Relaxed surfaces of Li2SbCs (R-3m)

Miller indices refer to the conventional cell with roughly a = 4.9 Å, c = 35.9 Å. A slab's termination, or an adsorbate's site, needn't be the most stable one. Unless it was free, the lattice is the bulk crystal's, which may come from another functional.

A (01-11) slab (18 Cs, 36 Li and 18 Sb atoms), relaxed in r2SCAN+rVV10 with the first 34 atoms held:
72
Lattice="4.8765 0 0 -2.4383 36.9783 0 0 0 32.1543" pbc="T T F"
Cs 2.438 15.738 13.084
Cs 0 6.824 13.476
Sb 0 33.846 13.749
Li 2.438 21.828 13.784
Li 0 10.406 13.888
Li 0 36.648 14.071
Sb 0 13.208 14.21
Li 2.438 25.226 14.175
Cs 2.438 3.251 14.483
Cs 2.438 31.315 14.875
Sb 0 21.359 15.147
Li 2.438 9.341 15.183
Li 2.438 34.897 15.287
Li 0 24.161 15.469
Sb 0 0.721 15.609
Li 2.438 12.739 15.573
Cs 0 27.743 15.881
Cs 2.438 18.829 16.273
Sb 0 8.872 16.546
Li 0 33.833 16.581
Li 2.438 22.41 16.685
Li 0 11.674 16.868
Li 2.438 0.252 16.972
Sb 2.438 25.213 17.007
Cs 0 15.256 17.28
Cs 2.438 6.342 17.672
Sb 2.438 33.363 17.944
Li 0 21.346 17.98
Li 2.438 9.923 18.084
Li 2.438 36.166 18.266
Sb 2.438 12.726 18.406
Li 0 24.743 18.37
Cs 0 2.769 18.678
Cs 0 30.833 19.07
Li 0 35.499 8.688
Sb 2.438 34.558 9.589
Cs 0 3.662 9.751
Li 0 22.965 10.066
Cs 0 31.966 10.226
Li 0 0.124 10.285
Sb 2.438 22.022 10.973
Cs 2.438 27.985 11.082
Li 0 9.899 11.225
Sb 2.438 1.34 11.332
Li 0 35.434 11.326
Cs 0 19.432 11.591
Li 2.438 24.556 11.627
Sb 2.438 9.358 12.336
Li 2.438 34.262 12.392
Li 0 22.896 12.702
Sb 0 25.766 12.706
Li 0 0.928 12.831
Li 2.438 12.007 12.924
Li 0 34.564 19.231
Li 0 8.665 19.324
Sb 2.438 20.805 19.449
Li 2.438 23.675 19.453
Sb 2.438 0.234 19.819
Li 0 12.309 19.762
Li 0 22.015 20.528
Cs 2.438 27.139 20.563
Sb 2.438 8.252 20.823
Li 2.438 11.137 20.828
Li 2.438 36.672 20.929
Cs 0 18.586 21.073
Sb 0 24.549 21.182
Li 0 9.469 21.869
Cs 2.438 14.605 21.928
Li 2.438 23.606 22.088
Cs 0 5.931 22.403
Sb 0 12.013 22.566
Li 2.438 11.073 23.466

A (01-11) slab (26 Cs, 52 Li and 26 Sb atoms), relaxed in r2SCAN+rVV10 with the first 34 atoms held:
104
Lattice="4.8765 0 0 -2.4383 36.9783 0 0 0 37.7484" pbc="T T F"
Cs 0 27.743 15.881
Cs 2.438 18.829 16.273
Sb 0 8.872 16.546
Li 0 33.833 16.581
Li 2.438 22.41 16.685
Li 0 11.674 16.868
Li 2.438 0.252 16.972
Sb 2.438 25.213 17.007
Cs 0 15.256 17.28
Cs 2.438 6.342 17.672
Sb 2.438 33.363 17.944
Li 0 21.346 17.98
Li 2.438 9.923 18.084
Li 2.438 36.166 18.266
Sb 2.438 12.726 18.406
Li 0 24.743 18.37
Cs 0 2.769 18.678
Cs 0 30.833 19.07
Sb 2.438 20.876 19.343
Li 0 8.859 19.378
Li 0 34.415 19.482
Li 2.438 23.679 19.665
Sb 2.438 0.239 19.804
Li 0 12.256 19.769
Cs 2.438 27.26 20.077
Cs 0 18.346 20.469
Sb 2.438 8.39 20.741
Li 2.438 33.35 20.777
Li 0 21.928 20.881
Li 2.438 11.192 21.063
Sb 0 24.73 21.203
Li 2.438 36.748 21.167
Cs 2.438 14.773 21.475
Cs 0 5.859 21.867
Li 0 35.67 8.707
Cs 0 3.7 9.649
Sb 2.438 34.725 9.592
Li 0 22.701 10.047
Cs 0 32.11 10.209
Li 0 0.263 10.36
Cs 2.438 27.774 10.9
Sb 2.438 21.881 11.007
Sb 2.438 1.506 11.391
Li 0 10.169 11.402
Li 0 35.571 11.353
Li 2.438 24.415 11.74
Cs 0 19.306 11.82
Cs 2.438 15.166 12.193
Sb 2.438 9.348 12.344
Li 2.438 34.389 12.394
Li 0 22.834 12.724
Sb 0 25.722 12.742
Li 0 1.101 12.88
Li 2.438 11.872 13.139
Cs 0 6.769 13.198
Sb 0 33.931 13.744
Li 2.438 21.727 13.822
Li 0 10.317 14.081
Sb 0 13.207 14.127
Li 0 36.747 14.121
Li 2.438 25.402 14.242
Cs 2.438 3.391 14.592
Cs 2.438 31.35 14.739
Li 2.438 9.218 15.189
Sb 0 21.341 15.178
Li 2.438 34.941 15.274
Li 0 24.142 15.505
Sb 0 0.778 15.628
Li 2.438 12.919 15.635
Li 2.438 20.683 22.113
Sb 0 32.824 22.12
Li 0 9.46 22.244
Li 0 35.64 22.474
Sb 0 12.261 22.57
Li 2.438 24.384 22.559
Cs 2.438 2.252 23.009
Cs 2.438 30.211 23.157
Li 2.438 8.2 23.506
Sb 0 20.395 23.621
Li 2.438 33.833 23.628
Li 0 23.285 23.667
Li 2.438 11.875 23.926
Sb 2.438 36.649 24.005
Li 2.438 21.73 24.61
Cs 0 26.833 24.551
Li 0 32.501 24.868
Sb 0 7.88 25.007
Li 0 10.768 25.025
Sb 2.438 24.254 25.405
Li 0 36.192 25.354
Cs 2.438 18.436 25.555
Cs 0 14.296 25.928
Li 2.438 9.187 26.008
Li 0 23.433 26.347
Sb 2.438 32.096 26.357
Li 2.438 35.009 26.395
Sb 2.438 11.721 26.741
Cs 2.438 5.828 26.849
Li 0 33.339 27.389
Cs 0 1.492 27.54
Li 0 10.901 27.702
Cs 0 29.902 28.099
Sb 0 35.856 28.157
Li 2.438 34.91 29.041
